Relaxed crystal structures

HfTiN (I41md), relaxed in r2SCAN:
{"group": "I4_1md", "cell": {"a": 4.31, "c": 9.166}, "sites": [["N", "4a", 0, 0, 0], ["Hf", "4a", 0, 0, 0.2365], ["Ti", "4a", 0, 0, 0.7712]]}

ZrTiN (I41md), relaxed in r2SCAN:
{"group": "I4_1md", "cell": {"a": 4.355, "c": 9.263}, "sites": [["N", "4a", 0, 0, 0], ["Zr", "4a", 0, 0, 0.2375], ["Ti", "4a", 0, 0, 0.7753]]}
